Relaxed structures from a DFT study of interstitial H near the interface of SiO2 on the polar faces of 4H-SiC

They can include metastable forms and reference structures, such as a clean host or a free molecule. Learned potentials proposed many of the starting structures, and made any amorphous part.

A periodic cell (C182H17O126Si240, net moment 1 μB), relaxed in HSE06:
565
Lattice="10.6704 11.089 0 -11.524 11.089 0 -0.8096 0.6209 25.9901" pbc="T T T"
C 4.058 4.633 0.514
C 3.631 15.722 0.514
C 3.166 7.624 0.639
C 2.739 18.713 0.638
C 0.968 5.3 0.735
C -4.944 6.862 0.714
C 6.153 6.863 0.714
C -2.826 9.031 0.713
C 8.271 9.032 0.713
C -3.561 12.135 0.745
C 7.536 12.136 0.745
C -6.59 12.722 0.659
C 4.509 12.722 0.663
C 0.542 16.389 0.735
C 1.886 2.381 0.774
C -1.084 3.052 0.804
C -1.914 6.068 0.816
C 0.181 8.29 0.818
C -5.793 9.817 0.793
C 5.304 9.817 0.794
C -8.781 10.561 0.773
C 2.317 10.56 0.778
C -0.675 11.203 0.783
C 10.423 11.203 0.78
C 1.459 13.469 0.776
C -1.51 14.141 0.804
C -4.493 14.979 0.791
C 6.604 14.979 0.791
C -2.341 17.157 0.816
C -0.246 19.379 0.817
Si 2.75 5.851 1.182
Si -7.897 13.986 1.244
Si 3.2 13.986 1.246
Si 2.323 16.94 1.182
Si -6.224 8.086 1.342
Si 4.874 8.086 1.343
Si -4.065 10.327 1.283
Si 7.033 10.327 1.283
Si -5.79 16.218 1.303
Si 5.307 16.218 1.304
Si 0.606 3.579 1.398
Si -2.361 4.32 1.402
Si -0.228 6.585 1.448
Si -3.246 7.322 1.358
Si 1.893 8.818 1.357
Si -1.118 9.5 1.389
Si -7.064 11.043 1.373
Si 4.034 11.043 1.375
Si -10.066 11.751 1.394
Si 1.031 11.751 1.396
Si -4.928 13.265 1.363
Si 6.17 13.265 1.365
Si 0.179 14.668 1.399
Si -2.788 15.409 1.402
Si -0.654 17.673 1.447
Si -3.672 18.411 1.358
Si 1.466 19.908 1.355
Si -1.544 20.589 1.388
Si -1.893 12.454 1.512
Si 9.205 12.454 1.511
C 2.749 5.842 3.132
C 2.323 16.931 3.132
C -3.223 7.319 3.24
C -6.222 8.072 3.224
C 4.876 8.072 3.225
C 1.904 8.805 3.242
C -4.064 10.313 3.2
C 7.033 10.313 3.2
C -7.063 11.036 3.25
C -4.931 13.24 3.246
C 6.167 13.24 3.248
C -7.904 13.987 3.17
C 3.193 13.987 3.171
C -5.798 16.2 3.203
C 5.299 16.2 3.203
C -3.65 18.408 3.24
C 1.477 19.894 3.241
C 0.618 3.608 3.274
C -2.363 4.357 3.272
C -0.223 6.571 3.299
C -1.099 9.521 3.269
C 4.034 11.036 3.252
C -10.056 11.757 3.271
C 1.041 11.757 3.272
C -1.923 12.477 3.344
C 9.174 12.477 3.344
C 0.192 14.697 3.274
C -2.79 15.446 3.272
C -0.649 17.66 3.298
C -1.526 20.61 3.268
Si 2.341 4.125 3.828
Si 4.446 6.341 3.829
Si -4.507 8.572 3.84
Si 6.59 8.572 3.84
Si -6.216 14.476 3.849
Si 4.881 14.476 3.85
Si 1.914 15.215 3.828
Si 4.019 17.43 3.829
Si 0.209 1.895 3.929
Si -0.653 4.844 3.899
Si -3.662 5.595 3.859
Si 1.496 7.071 3.858
Si -1.518 7.804 3.894
Si -7.492 9.307 3.871
Si 3.605 9.307 3.872
Si 0.617 10.025 3.888
Si -2.373 10.75 3.906
Si 8.724 10.75 3.906
Si -5.355 11.518 3.868
Si 5.743 11.518 3.869
Si -8.34 12.268 3.863
Si 2.757 12.268 3.864
Si -0.218 12.984 3.929
Si -3.227 13.722 3.897
Si 7.87 13.722 3.897
Si -1.08 15.933 3.899
Si -4.088 16.684 3.859
Si 1.069 18.161 3.857
Si -1.944 18.893 3.894
Si 0.19 21.115 3.887
C 2.343 4.125 5.737
C -3.657 5.596 5.749
C 4.452 6.344 5.731
C -4.509 8.566 5.738
C 6.588 8.566 5.738
C -6.213 14.47 5.747
C 4.885 14.47 5.748
C 1.916 15.215 5.737
C -4.084 16.685 5.749
C 4.025 17.433 5.731
C 0.2 1.897 5.8
C -0.656 4.849 5.775
C 1.493 7.073 5.751
C -1.514 7.807 5.774
C -7.491 9.304 5.763
C 3.606 9.304 5.764
C 0.62 10.029 5.779
C -2.375 10.754 5.784
C 8.722 10.754 5.784
C -5.356 11.506 5.758
C 5.742 11.506 5.758
C -8.341 12.262 5.763
C 2.756 12.262 5.764
C -0.227 12.986 5.801
C -3.229 13.721 5.775
C 7.869 13.721 5.775
C -1.082 15.938 5.775
C 1.066 18.162 5.75
C -1.941 18.896 5.774
C 0.193 21.118 5.779
Si 0.64 3.629 6.383
Si -2.371 4.361 6.375
Si 2.762 5.844 6.385
Si -0.217 6.578 6.373
Si -3.234 7.328 6.364
Si -6.214 8.067 6.372
Si 4.884 8.067 6.372
Si 1.907 8.798 6.392
Si -1.088 9.531 6.402
Si -4.084 10.277 6.398
Si 7.014 10.277 6.398
Si -7.061 11.026 6.393
Si 4.036 11.026 6.393
Si -10.043 11.757 6.406
Si 1.054 11.757 6.406
Si -1.946 12.484 6.388
Si 9.151 12.484 6.388
Si -4.94 13.226 6.38
Si 6.157 13.226 6.38
Si -7.912 13.982 6.389
Si 3.185 13.982 6.389
Si 0.213 14.718 6.383
Si -2.798 15.45 6.375
Si -5.796 16.2 6.362
Si 5.301 16.2 6.362
Si 2.335 16.933 6.384
Si -0.643 17.667 6.372
Si -3.661 18.417 6.364
Si 1.48 19.887 6.391
Si -1.514 20.62 6.401
C -0.212 6.583 8.247
C -3.236 7.334 8.237
C -5.799 16.202 8.243
C 5.299 16.202 8.243
C -0.639 17.672 8.246
C -3.663 18.423 8.237
C 0.645 3.629 8.259
C -2.367 4.358 8.251
C 2.759 5.842 8.28
C -6.211 8.065 8.265
C 4.886 8.065 8.265
C -9.19 8.798 8.28
C 1.907 8.798 8.28
C -1.086 9.536 8.284
C -4.084 10.281 8.288
C 7.013 10.281 8.288
C -7.063 11.022 8.287
C 4.034 11.022 8.288
C -10.045 11.76 8.293
C 1.052 11.76 8.294
C -1.948 12.481 8.258
C 9.15 12.48 8.258
C -4.944 13.216 8.26
C 6.153 13.216 8.26
C -7.911 13.975 8.286
C 3.187 13.975 8.286
C 0.218 14.718 8.259
C -2.793 15.447 8.251
C 2.332 16.932 8.28
C -1.513 20.625 8.283
Si -1.057 3.106 8.848
Si -1.935 6.116 8.824
Si -1.483 14.195 8.848
Si -4.533 14.947 8.835
Si 6.564 14.948 8.835
Si -2.361 17.205 8.824
Si 1.053 5.347 8.911
Si -4.934 6.832 8.888
Si -7.908 7.567 8.916
Si 3.189 7.566 8.916
Si 0.198 8.301 8.901
Si -2.801 9.047 8.903
Si -5.789 9.785 8.922
Si 5.308 9.785 8.922
Si -8.765 10.523 8.916
Si 2.332 10.523 8.916
Si -11.761 11.267 8.908
Si -0.664 11.267 8.908
Si -3.65 12.008 8.916
Si 7.447 12.008 8.916
Si -6.642 12.741 8.94
Si 4.456 12.741 8.94
Si -9.614 13.491 8.925
Si 1.483 13.491 8.925
Si -7.49 15.698 8.917
Si 3.607 15.698 8.917
Si 0.626 16.436 8.911
Si -5.36 17.921 8.888
Si -0.229 19.39 8.901
Si -3.228 20.136 8.903
C -1.044 3.093 10.707
C -1.935 6.121 10.67
C -1.471 14.182 10.707
C -4.541 14.937 10.683
C 6.556 14.937 10.683
C -2.361 17.21 10.67
C 1.052 5.342 10.818
C -4.932 6.831 10.782
C -7.904 7.568 10.819
C 3.193 7.568 10.819
C 0.194 8.295 10.789
C -2.802 9.046 10.795
C -5.788 9.784 10.824
C 5.309 9.784 10.824
C -8.769 10.525 10.802
C 2.328 10.524 10.802
C -11.765 11.275 10.797
C -0.668 11.275 10.797
C -3.646 12.012 10.824
C 7.451 12.012 10.824
C -9.616 13.499 10.828
C 1.481 13.499 10.828
C -7.486 15.698 10.821
C 3.611 15.698 10.821
C 0.625 16.432 10.818
C -5.358 17.919 10.782
C -0.233 19.384 10.789
C -3.229 20.135 10.795
C -6.644 12.74 10.867
C 4.453 12.739 10.867
Si -2.365 4.355 11.088
Si -2.792 15.443 11.088
Si -5.326 5.093 11.385
Si -0.258 6.561 11.394
Si -3.215 7.299 11.385
Si -9.2 8.8 11.416
Si 1.897 8.799 11.416
Si -1.084 9.543 11.392
Si -4.078 10.281 11.438
Si 7.019 10.28 11.437
Si -10.052 11.765 11.405
Si 1.045 11.765 11.405
Si -4.919 13.254 11.448
Si 6.178 13.254 11.448
Si -5.753 16.182 11.385
Si -0.685 17.65 11.394
Si -3.642 18.388 11.384
Si -1.511 20.632 11.392
Si -1.51 1.426 11.451
Si 0.603 3.622 11.454
Si 2.764 5.843 11.451
Si -6.196 8.061 11.462
Si 4.901 8.06 11.461
Si -7.076 10.999 11.479
Si 4.021 10.998 11.479
Si -1.937 12.515 11.452
Si -7.923 13.991 11.498
Si 3.174 13.991 11.498
Si 0.177 14.711 11.454
Si 2.338 16.933 11.451
C -2.358 4.338 12.81
C -2.785 15.427 12.811
C -5.28 5.081 13.263
C -0.286 6.53 13.293
C -3.197 7.268 13.278
C -9.22 8.796 13.289
C 1.877 8.795 13.289
C -1.082 9.557 13.26
C -4.078 10.28 13.325
C 7.019 10.28 13.325
C -10.049 11.767 13.261
C 1.049 11.767 13.261
C -5.707 16.17 13.263
C -0.713 17.62 13.292
C -3.624 18.357 13.278
C -1.508 20.646 13.259
C -1.515 1.452 13.425
C 0.563 3.625 13.405
C 2.784 5.858 13.354
C -6.178 8.055 13.402
C 4.919 8.054 13.401
C -7.078 10.981 13.4
C 4.019 10.98 13.4
C -1.942 12.541 13.426
C -4.903 13.267 13.378
C 6.194 13.267 13.378
C 0.136 14.715 13.406
C 2.357 16.948 13.353
C -7.943 14.011 13.459
C 3.155 14.011 13.459
Si -0.905 4.792 13.839
Si -3.46 5.436 13.786
Si -1.502 7.813 13.84
Si -1.331 15.881 13.839
Si -3.886 16.525 13.786
Si -1.929 18.902 13.839
Si -2.742 2.881 13.868
Si -6.542 6.298 13.916
Si 4.554 6.297 13.916
Si 1.42 7.071 13.89
Si -10.48 10.046 13.879
Si 0.617 10.046 13.878
Si -2.369 10.774 13.925
Si 8.728 10.774 13.924
Si -3.169 13.97 13.869
Si 0.993 18.16 13.889
Si 0.223 1.873 13.988
Si 2.244 4.196 14.037
Si -4.434 8.526 13.955
Si 6.664 8.526 13.955
Si -7.542 9.216 14.029
Si 3.555 9.214 14.029
Si -5.355 11.519 13.963
Si 5.741 11.52 13.962
Si -8.364 12.236 13.958
Si 2.733 12.236 13.958
Si -0.203 12.962 13.988
Si -6.176 14.504 13.955
Si 4.921 14.504 13.955
Si 1.818 15.286 14.037
C -2.378 4.406 15.126
C -2.805 15.495 15.127
H 1.26 7.142 15.337
H 0.832 18.232 15.336
O -6.302 6.162 15.544
O 4.792 6.16 15.544
O -1.558 7.942 15.47
O -10.429 10.213 15.523
O 0.668 10.213 15.522
O -1.985 19.032 15.469
O 0.424 1.656 15.648
O -4.105 8.561 15.585
O 6.993 8.561 15.585
O -7.772 8.944 15.647
O 3.325 8.936 15.646
O -2.362 10.511 15.554
O 8.735 10.511 15.553
O -5.461 11.537 15.579
O 5.633 11.539 15.578
O -8.576 12.117 15.587
O 2.522 12.116 15.587
O -0.002 12.745 15.648
O -6.012 14.718 15.584
O 5.085 14.719 15.585
O 1.987 4.483 15.652
O 1.562 15.577 15.651
Si -2.61 9.001 16.119
Si -3.035 20.091 16.119
H -2.396 4.446 16.212
Si -9.999 11.632 16.213
Si 1.099 11.631 16.212
H -2.822 15.535 16.212
Si -6.343 16.001 16.511
Si 4.756 16.003 16.512
H -0.709 1.762 17.083
Si 2.396 5.132 17.087
O 2.443 6.746 17.08
Si 3.068 8.244 17.105
Si -8.024 8.251 17.106
Si -5.31 11.843 17.143
Si 5.785 11.843 17.142
H -1.134 12.856 17.083
Si 1.971 16.231 17.084
O 2.016 17.844 17.078
O -4.08 12.869 17.325
O 7.014 12.868 17.326
O -7.649 15.655 17.394
O 3.448 15.662 17.394
O -4.832 5.276 17.648
O -5.261 16.366 17.647
O -2.348 8.943 17.686
O -6.643 12.555 17.74
O 4.451 12.553 17.741
O -2.77 20.034 17.685
O -6.569 8.195 17.792
O 4.519 8.197 17.799
O -9.88 11.492 17.814
O 1.219 11.489 17.812
O -1.088 1.546 17.944
O -5.037 10.412 17.861
O 6.058 10.409 17.855
O -1.513 12.64 17.944
O 2.058 9.087 18.046
O -9.023 9.098 18.058
O 1.504 4.591 18.323
O 1.078 15.693 18.319
Si -2.922 13.249 18.385
Si 8.174 13.247 18.384
O -2.388 3.779 18.509
O -2.817 14.871 18.514
Si -5.526 9.076 18.638
Si 5.573 9.074 18.635
O -2.159 6.479 18.708
O -2.581 17.569 18.707
Si -2.713 7.987 18.931
Si -9.624 10.32 18.933
Si 1.472 10.313 18.926
Si -3.138 19.077 18.928
O -4.323 8.077 19.039
O -4.749 19.161 19.026
Si -6.98 13.31 19.137
Si 4.111 13.31 19.136
Si -5.23 5.039 19.242
Si -5.66 16.131 19.24
O -8.541 13.697 19.273
O 2.55 13.7 19.267
O -6.053 14.579 19.411
O 5.039 14.577 19.409
Si -2.412 5.073 19.484
Si -2.842 16.166 19.486
Si 1.88 3.714 19.647
Si 1.45 14.811 19.64
H -6.277 5.941 19.712
O 0.067 10.021 19.656
H -6.711 17.029 19.708
O -0.36 21.109 19.656
O -3.353 12.55 19.779
O 7.744 12.55 19.78
O -6.238 9.561 19.989
O 4.88 9.563 19.994
O -3.888 5.227 20.127
O 2.52 10.64 20.137
O -4.319 16.326 20.126
O 0.523 3.013 20.183
O -8.589 10.661 20.152
O 0.084 14.121 20.167
O -2.05 8.593 20.257
O -6.57 12.257 20.281
O 4.518 12.258 20.282
O -2.482 19.685 20.257
O -1.322 4.852 20.647
Si -7.043 10.77 20.666
Si 4.06 10.766 20.664
O -1.76 15.947 20.657
Si -1.008 9.688 20.813
Si -1.437 20.777 20.813
O 2.432 4.659 20.872
O 2.006 15.748 20.87
Si -0.518 3.6 21.289
O -1.856 10.973 21.308
O 9.244 10.975 21.31
Si -2.852 12.253 21.278
Si 8.245 12.253 21.279
Si -0.949 14.694 21.287
O -1.555 2.458 21.734
O -1.979 13.547 21.732
O 1.056 6.697 21.766
O 0.63 17.785 21.765
H 1.06 12.178 21.895
O -0.242 9.011 22.07
O -0.67 20.098 22.069
Si 1.655 5.245 22.175
O -6.581 10.688 22.218
O 4.515 10.687 22.217
O -4.175 12.028 22.206
O 6.92 12.027 22.206
Si 1.229 16.333 22.173
O 0.413 4.217 22.484
O -0.014 15.305 22.481
Si 0.197 7.634 22.766
Si -0.23 18.722 22.765
Si -5.474 11.531 23.064
Si 5.622 11.53 23.064
O -1.121 6.79 23.225
O -1.548 17.877 23.225
O 2.534 5.492 23.51
O 2.109 16.579 23.509
O -6.299 12.659 23.844
O 4.796 12.656 23.845
O 1.148 7.922 24.049
O 0.721 19.009 24.049
O -2.265 4.462 24.13
O -2.69 15.55 24.13
O -7.404 14.789 24.244
O 3.696 14.789 24.246
O -1.341 2.034 24.34
O -6.025 5.996 24.327
O -7.165 8.187 24.288
O -4.424 8.249 24.306
O 3.933 8.188 24.288
O -4.933 10.652 24.295
O 6.165 10.652 24.295
O -1.765 13.122 24.341
O -6.452 17.086 24.327
O -4.85 19.337 24.306
O -8.719 10.118 24.353
O 2.38 10.12 24.356
O -2.388 10.381 24.361
O -0.002 11.247 24.365
O -11.099 11.253 24.354
O -8.895 12.672 24.385
O 2.201 12.674 24.398
O -2.814 21.469 24.36
Si -1.504 5.877 24.494
Si -1.931 16.965 24.494
Si -7.846 16.263 24.617
Si 3.251 16.262 24.617
Si -5.783 7.517 24.838
Si 5.315 7.517 24.838
Si -8.66 8.564 24.779
Si 2.438 8.565 24.78
Si -3.786 9.677 24.85
Si 7.312 9.677 24.849
Si -7.442 13.293 24.764
Si 3.656 13.293 24.769
Si -9.599 11.325 24.922
Si 1.499 11.324 24.928
Si -1.467 11.631 24.912
Si 9.631 11.631 24.909
Si -2.3 3.123 25.072
Si -2.725 14.211 25.072
O -0.098 5.667 25.314
O -0.524 16.755 25.315
O -2.541 6.765 25.375
O -4.075 13.232 25.36
O 7.02 13.234 25.36
O -2.968 17.853 25.375
H 0.994 3.01 25.671
H -0.647 8.866 25.714
H -6.632 10.449 25.691
H 4.464 10.45 25.692
H 0.567 14.098 25.672
H -5.272 15.587 25.687
H 5.824 15.586 25.688
H -1.075 19.954 25.713
